Relaxed structures: I41/amd TaBO4(110) on Fm-3m GeTe(100)

3 cells of TaBO4(110) on 4 of GeTe(100), with [1-10] along [011]; the film is strained by +2.2% and −4.2% in the plane and +1.4% along its normal. The learned potential PET-MAD placed the film on the substrate, for up to three pairs of terminations. DFT then relaxed up to 6 Å on each side of the interface, with the rest of the substrate held and the rest of the film rigid, and the same atoms of each slab alone.

The interface (24 B, 32 Ge, 96 O, 24 Ta and 32 Te atoms), relaxed in r2SCAN+rVV10:
208
Lattice="-8.4071 0 0 -4.2036 -8.4071 0 0 0 56" pbc="T T F"
Te -8.406 -4.323 7.525
Te -4.203 -4.323 7.525
Te -8.406 -0.12 7.525
Te -4.203 -0.12 7.525
Ge -10.508 -6.139 7.697
Ge -6.304 -6.139 7.697
Ge -6.304 -1.935 7.697
Ge -2.101 -1.935 7.697
Ge -8.411 -8.316 10.359
Ge -4.208 -8.316 10.359
Ge -8.411 -4.112 10.359
Ge -4.208 -4.112 10.359
Te -10.508 -6.406 10.478
Te -6.305 -6.406 10.478
Te -6.305 -2.203 10.478
Te -2.101 -2.203 10.478
Ge -10.509 -6.305 13.501
Ge -6.305 -6.305 13.501
Te -8.407 -4.204 13.501
Te -4.204 -4.204 13.501
Ge -6.305 -2.102 13.501
Ge -2.102 -2.102 13.501
Te -4.204 0 13.501
Te 0 0 13.501
Te -10.509 -6.305 16.474
Te -6.305 -6.305 16.474
Ge -8.407 -4.204 16.474
Ge -4.204 -4.204 16.474
Te -6.305 -2.102 16.474
Te -2.102 -2.102 16.474
Ge -4.204 0 16.474
Ge 0 0 16.474
Ge -10.509 -6.305 19.446
Ge -6.305 -6.305 19.446
Te -8.407 -4.204 19.446
Te -4.204 -4.204 19.446
Ge -6.305 -2.102 19.446
Ge -2.102 -2.102 19.446
Te -4.204 0 19.446
Te 0 0 19.446
Te -10.509 -6.305 22.418
Te -6.305 -6.305 22.418
Ge -8.407 -4.204 22.418
Ge -4.204 -4.204 22.418
Te -6.305 -2.102 22.418
Te -2.102 -2.102 22.418
Ge -4.204 0 22.418
Ge 0 0 22.418
Te -4.24 -8.402 25.303
Ge -2.221 -2.036 25.259
Te -4.191 -4.2 25.43
Te -4.192 -0.003 25.41
Ge -10.685 -6.298 25.531
Te -8.466 -4.193 25.467
Ge -6.538 -2.057 25.478
Ge -6.466 -6.24 25.559
Ge -4.49 -4.107 28.204
Te -6.358 -2.091 28.206
Ge -4.409 -0.047 28.193
Te -10.537 -6.429 28.376
Te -6.367 -6.214 28.432
Ge -8.758 -4.193 28.4
Ge -4.56 -8.334 28.53
Te -2.207 -2.265 29.159
O -4.244 -8.135 30.418
O -7.468 -7.635 31.047
O -8.541 -4.415 30.968
O -3.058 -4.791 31.106
O -7.308 -2.234 31.117
O -4.591 -1.378 31.102
B -7.989 -3.3 31.767
B -3.898 -0.321 31.791
Ta -3.787 -3.008 31.851
Ta -8.018 -0.63 31.926
Ta -8.016 -6.014 31.97
B -3.571 -5.638 32.04
O -11.532 -6.87 32.526
O -4.638 -4.925 32.626
O -8.937 -2.316 32.611
O -3.019 -1.261 32.643
O -8.9 -7.776 32.683
O -7.237 -4.16 32.709
O -5.144 -8.375 33.305
O -6.66 -6.39 33.325
O -9.415 -5.523 33.31
O -5.154 -2.712 33.344
O -2.558 -3.53 33.37
O -6.673 -0.75 33.362
B -5.893 -7.382 34.108
Ta -10.178 -7.327 34.112
B -10.161 -4.519 34.118
Ta -5.922 -4.53 34.129
B -5.901 -1.739 34.136
Ta -1.742 -1.747 34.12
O -6.682 -8.319 34.909
O -5.141 -6.38 34.889
O -10.925 -5.51 34.893
O -9.38 -3.577 34.909
O -6.687 -2.711 34.921
O -5.163 -0.752 34.926
O -8.807 -6.915 35.54
O -11.488 -7.768 35.551
O -7.274 -4.97 35.552
O -4.592 -4.115 35.56
O -3.077 -2.157 35.56
O -8.793 -1.321 35.551
B -8.039 -5.94 36.346
Ta -3.837 -5.941 36.345
Ta -8.04 -3.139 36.345
B -3.836 -3.138 36.346
B -8.039 -0.335 36.346
Ta -3.837 -0.337 36.345
O -4.605 -7.773 37.14
O -7.267 -6.908 37.137
O -8.809 -4.971 37.14
O -3.064 -4.106 37.137
O -4.605 -2.168 37.14
O -7.267 -1.303 37.137
O -9.369 -8.31 37.78
O -10.911 -6.372 37.774
O -5.165 -5.507 37.78
O -6.708 -3.57 37.774
O -9.369 -2.705 37.78
O -2.504 -0.767 37.774
B -10.142 -7.341 38.569
Ta -5.937 -7.34 38.57
Ta -10.141 -4.537 38.57
B -5.939 -4.538 38.569
Ta -5.937 -1.735 38.57
B -1.735 -1.736 38.569
O -10.904 -8.31 39.364
O -9.382 -6.373 39.367
O -6.7 -5.508 39.364
O -5.179 -3.571 39.367
O -2.497 -2.705 39.364
O -0.975 -0.768 39.367
O -7.279 -7.774 39.995
O -4.6 -6.909 40
O -3.076 -4.972 39.995
O -8.803 -4.107 40
O -7.279 -2.169 39.995
O -4.6 -1.304 40
Ta -8.04 -5.941 40.792
B -3.836 -5.94 40.793
B -8.039 -3.138 40.793
Ta -3.837 -3.139 40.792
Ta -8.04 -0.337 40.792
B -3.836 -0.335 40.793
O -8.809 -7.773 41.587
O -11.471 -6.908 41.584
O -4.605 -4.971 41.587
O -7.267 -4.106 41.584
O -8.809 -2.168 41.587
O -3.064 -1.303 41.584
O -5.165 -8.31 42.226
O -6.708 -6.372 42.221
O -9.369 -5.507 42.226
O -2.504 -3.57 42.221
O -5.165 -2.705 42.226
O -6.708 -0.767 42.221
Ta -10.141 -7.34 43.017
B -5.939 -7.341 43.016
B -10.142 -4.538 43.016
Ta -5.937 -4.537 43.017
B -5.939 -1.736 43.016
Ta -1.734 -1.735 43.017
O -6.698 -8.317 43.805
O -5.182 -6.364 43.809
O -10.902 -5.515 43.805
O -9.386 -3.562 43.809
O -6.698 -2.712 43.805
O -5.182 -0.76 43.809
O -11.487 -7.77 44.439
O -8.799 -6.913 44.444
O -7.284 -4.968 44.439
O -4.595 -4.11 44.444
O -3.08 -2.166 44.439
O -8.799 -1.308 44.444
B -8.039 -5.939 45.217
Ta -3.836 -5.94 45.246
Ta -8.04 -3.138 45.246
B -3.836 -3.137 45.217
B -8.039 -0.335 45.217
Ta -3.836 -0.336 45.246
O -4.623 -7.772 46.012
O -7.249 -6.91 46.009
O -8.827 -4.969 46.012
O -3.045 -4.108 46.009
O -4.623 -2.167 46.012
O -7.249 -1.305 46.009
O -9.276 -8.255 46.722
O -10.998 -6.427 46.711
O -5.073 -5.453 46.722
O -6.795 -3.625 46.711
O -9.276 -2.65 46.722
O -2.591 -0.822 46.711
Ta -5.937 -7.34 47.399
Ta -10.141 -4.537 47.399
Ta -5.937 -1.735 47.399
B -10.143 -7.339 47.624
B -5.939 -4.537 47.624
B -1.736 -1.734 47.624
O -9.611 -6.154 48.366
O -6.477 -5.722 48.362
O -5.407 -3.351 48.366
O -2.273 -2.919 48.362
O -1.204 -0.549 48.366
O -6.477 -0.117 48.362

The strained slab of I41/amd TaBO4(110) alone (24 B, 96 O and 24 Ta atoms), relaxed in r2SCAN+rVV10:
144
Lattice="-8.4071 0 0 -4.2036 -8.4071 0 0 0 32" pbc="T T F"
O -4.448 -8.209 7.014
O -8.554 -4.445 7.59
O -4.437 -1.433 7.611
O -7.485 -7.561 7.651
O -3.189 -4.614 7.727
O -7.323 -2.258 7.712
B -8.03 -3.287 8.36
Ta -8.104 -0.613 8.434
B -3.882 -0.279 8.353
Ta -8.076 -5.986 8.612
B -3.639 -5.572 8.634
Ta -3.915 -2.974 8.619
O -11.563 -6.796 9.067
O -9.05 -2.313 9.147
O -8.991 -7.786 9.227
O -4.715 -4.919 9.274
O -3.083 -1.218 9.306
O -7.303 -4.135 9.377
O -5.184 -8.352 9.936
O -9.48 -5.51 9.937
O -6.73 -6.379 9.979
O -2.63 -3.508 10.044
O -5.259 -2.679 9.971
O -6.763 -0.718 10.006
B -5.937 -7.378 10.733
Ta -10.238 -7.325 10.713
Ta -1.759 -1.718 10.74
B -10.213 -4.51 10.764
Ta -6.001 -4.535 10.778
B -6.012 -1.681 10.779
O -5.194 -6.365 11.526
O -10.974 -5.5 11.527
O -9.413 -3.563 11.528
O -5.221 -0.729 11.549
O -6.718 -8.31 11.55
O -6.746 -2.687 11.569
O -11.538 -7.745 12.18
O -8.856 -6.904 12.155
O -7.323 -4.957 12.193
O -4.645 -4.093 12.18
O -3.122 -2.134 12.188
O -8.842 -1.306 12.182
B -8.091 -5.923 12.974
Ta -3.889 -5.924 12.973
Ta -8.092 -3.122 12.973
B -3.888 -3.121 12.974
B -8.091 -0.318 12.974
Ta -3.889 -0.32 12.973
O -4.657 -7.756 13.769
O -7.32 -6.891 13.765
O -8.861 -4.954 13.769
O -3.116 -4.089 13.765
O -4.657 -2.151 13.769
O -7.32 -1.286 13.765
O -9.421 -8.293 14.408
O -10.964 -6.355 14.403
O -5.217 -5.49 14.408
O -6.76 -3.553 14.403
O -9.421 -2.688 14.408
O -2.556 -0.75 14.403
B -10.195 -7.324 15.197
Ta -5.989 -7.323 15.198
Ta -10.193 -4.52 15.198
B -5.991 -4.521 15.197
Ta -5.989 -1.718 15.198
B -1.788 -1.719 15.197
O -10.956 -8.293 15.992
O -9.434 -6.356 15.995
O -6.753 -5.491 15.992
O -5.231 -3.554 15.995
O -2.549 -2.688 15.992
O -1.027 -0.751 15.995
O -7.331 -7.757 16.624
O -4.652 -6.892 16.628
O -3.128 -4.955 16.624
O -8.855 -4.09 16.628
O -7.331 -2.152 16.624
O -4.652 -1.287 16.628
Ta -8.092 -5.924 17.421
B -3.888 -5.923 17.421
B -8.091 -3.121 17.421
Ta -3.889 -3.122 17.421
Ta -8.092 -0.32 17.421
B -3.888 -0.318 17.421
O -8.861 -7.756 18.216
O -11.523 -6.891 18.212
O -4.657 -4.954 18.216
O -7.32 -4.089 18.212
O -8.861 -2.151 18.216
O -3.116 -1.286 18.212
O -6.76 -6.355 18.849
O -2.556 -3.553 18.849
O -6.76 -0.75 18.849
O -5.217 -8.293 18.855
O -9.421 -5.49 18.855
O -5.217 -2.688 18.855
Ta -10.193 -7.323 19.645
B -5.991 -7.324 19.644
B -10.195 -4.521 19.644
Ta -5.989 -4.52 19.645
B -5.991 -1.719 19.644
Ta -1.786 -1.718 19.645
O -6.75 -8.3 20.433
O -5.234 -6.347 20.438
O -10.954 -5.498 20.433
O -9.438 -3.545 20.438
O -6.75 -2.695 20.433
O -5.234 -0.743 20.438
O -11.539 -7.753 21.068
O -8.851 -6.896 21.072
O -7.336 -4.951 21.068
O -4.647 -4.093 21.072
O -3.132 -2.148 21.068
O -8.851 -1.291 21.072
B -8.092 -5.923 21.845
B -3.888 -3.12 21.845
B -8.092 -0.318 21.845
Ta -3.888 -5.923 21.874
Ta -8.092 -3.121 21.874
Ta -3.888 -0.319 21.874
O -4.675 -7.755 22.64
O -7.301 -6.893 22.638
O -8.879 -4.952 22.64
O -3.097 -4.091 22.638
O -4.675 -2.15 22.64
O -7.301 -1.288 22.638
O -11.05 -6.41 23.34
O -6.847 -3.608 23.34
O -2.643 -0.805 23.34
O -9.329 -8.238 23.35
O -5.125 -5.436 23.35
O -9.329 -2.633 23.35
Ta -5.989 -7.323 24.027
Ta -10.193 -4.52 24.027
Ta -5.989 -1.718 24.027
B -10.195 -7.322 24.253
B -5.992 -4.52 24.253
B -1.788 -1.717 24.253
O -9.663 -6.137 24.994
O -6.529 -5.705 24.99
O -5.46 -3.334 24.994
O -2.326 -2.902 24.99
O -1.256 -0.532 24.994
O -6.529 -0.1 24.99
